Relaxed structures: GaAs/In0.1875Al0.0625Ga0.75As0.5P0.5 on GaAs(001)

Each layer is strained to the substrate's lattice, and an alloy is one quasirandom cell.

Bulk In0.1875Al0.0625Ga0.75As0.5P0.5, strained in its (001) plane (1 Al, 8 As, 12 Ga, 3 In and 8 P atoms), relaxed in r2SCAN+rVV10:
32
Lattice="7.9917 0 0 0 7.9917 0 0 0 11.2075" pbc="T T T"
Ga 7.989 0.051 0.644
Ga 3.998 0.001 0.686
In 7.949 3.947 0.705
In 4.043 3.996 0.754
As 1.97 0.023 2.095
As 6.021 0.013 2.099
As 1.983 3.983 2.307
P 6.014 3.982 2.305
Ga 6.062 5.991 3.538
Al 1.98 1.949 3.628
Ga 6.013 1.997 3.579
Ga 1.928 6.05 3.574
P 4.012 1.902 4.867
As 4.009 6.087 4.871
P 7.976 1.994 4.954
P 7.977 5.997 4.955
Ga 4.054 0.05 6.301
Ga 7.939 0.001 6.259
In 3.996 3.95 6.348
Ga 7.986 3.993 6.314
As 1.986 0.011 7.631
P 6.011 0.013 7.639
P 1.888 3.982 7.755
P 6.1 3.983 7.757
Ga 6.059 1.955 9.031
Ga 1.977 5.987 9.03
Ga 6.014 6.034 8.987
Ga 1.93 1.999 9.07
As 4.006 1.928 10.396
P 7.979 1.91 10.418
As 4.009 6.062 10.396
As 7.978 6.079 10.427

A superlattice of the two layers (2 Al, 36 As, 41 Ga, 5 In and 12 P atoms), relaxed in r2SCAN:
96
Lattice="7.9917 0 0 0 7.9917 0 0 0 33.7647" pbc="T T T"
Ga 4.007 0.046 0.736
Ga 7.983 0.003 0.704
Ga 0 3.995 0.665
Ga 3.996 3.961 0.704
As 1.991 0.007 2.115
As 6.003 0.006 2.132
As 1.989 3.991 2.101
As 6.003 3.993 2.1
Ga 1.988 2.001 3.522
Ga 6.003 2.005 3.526
Ga 1.998 5.992 3.512
Ga 5.994 5.989 3.517
As 0.001 2.001 4.94
As 3.995 2.001 4.923
As 0.001 5.993 4.926
As 3.995 5.992 4.924
Ga 3.996 0.001 6.335
Ga 0.001 3.999 6.339
Ga 3.995 3.996 6.334
Ga 0 7.989 6.341
As 1.999 3.996 7.743
As 5.993 3.996 7.743
As 1.999 7.991 7.752
As 5.993 7.991 7.752
Ga 1.998 2.003 9.156
Ga 5.994 2.003 9.158
Ga 1.998 5.988 9.157
Ga 5.993 5.988 9.158
As 0.001 2.008 10.571
As 3.995 2.007 10.569
As 0.001 5.981 10.571
As 3.995 5.981 10.567
Ga 0 3.994 12.008
Ga 3.996 3.996 12.001
Ga 0.004 7.99 11.96
Ga 3.993 7.988 11.956
As 2.003 3.994 13.426
As 5.989 3.994 13.426
As 2.001 7.986 13.368
As 5.991 7.987 13.352
Ga 2.008 1.968 14.807
Ga 5.985 1.959 14.796
Ga 2.001 6.015 14.815
Ga 5.991 6.026 14.803
As 4.001 1.915 16.224
As 7.988 1.92 16.184
As 4.002 6.072 16.222
As 7.986 6.062 16.205
Ga 7.989 0.006 17.671
In 7.961 3.98 17.749
Ga 3.998 7.987 17.726
In 4.031 3.997 17.773
As 1.967 0.012 19.128
As 6.024 0.004 19.128
As 1.99 3.986 19.348
P 6.007 3.986 19.324
Ga 6.017 1.998 20.599
Ga 6.055 5.988 20.568
Ga 1.934 6.05 20.617
Al 1.978 1.945 20.652
P 4.013 1.901 21.888
As 4.011 6.086 21.909
P 7.976 1.996 21.976
P 7.974 5.995 21.98
Ga 7.938 0.003 23.279
Ga 4.055 0.053 23.327
Ga 7.985 3.993 23.337
In 3.995 3.945 23.376
As 1.984 0.014 24.651
P 6.013 0.014 24.659
P 1.884 3.981 24.779
P 6.103 3.983 24.78
Ga 6.063 1.954 26.048
Ga 1.973 5.989 26.047
Ga 6.018 6.037 26.006
Ga 1.926 1.999 26.092
As 4.008 1.933 27.406
P 7.976 1.905 27.443
As 4.01 6.063 27.404
As 7.977 6.087 27.453
Ga 3.999 0.003 28.893
Ga 7.988 0.055 28.892
In 7.942 3.947 28.923
In 4.049 3.999 28.97
As 1.992 0.029 30.321
As 5.998 0.018 30.329
As 1.983 3.984 30.505
P 6.013 3.983 30.528
Al 2 1.966 31.838
Ga 5.993 2.001 31.811
Ga 1.944 6.043 31.777
Ga 6.046 5.994 31.759
P 4.003 1.984 33.139
P 7.986 1.977 33.133
As 4 6.018 33.12
P 7.986 6.018 33.133
